Relaxed structures from a DFT study of these cases:
- cleavage on the (110) plane of Ru (Fm-3m)
- the (110) surface of Ru (Fm-3m); cut between atomic planes 1.34 Å apart

They can include metastable forms, forms that only their symmetry keeps from distorting, and reference structures, such as a clean host or a free molecule. Many lattices were held, and may come from another functional. Learned potentials proposed many of the starting structures, and made any amorphous part.

A slab (12 Ru atoms), relaxed in r2SCAN with the first 4 atoms held:
12
Lattice="2.6762 0 0 0 3.7848 0 0 0 27.2" pbc="T T F"
Ru 1.338 1.894 11.602
Ru 2.676 0.001 12.94
Ru 1.338 1.894 14.279
Ru 2.676 0.001 15.617
Ru 1.338 1.886 6.4
Ru 2.676 3.779 7.516
Ru 1.338 1.891 8.937
Ru 2.676 3.782 10.262
Ru 1.338 1.898 16.957
Ru 2.676 0.004 18.282
Ru 1.338 1.901 19.703
Ru 2.676 0.009 20.819
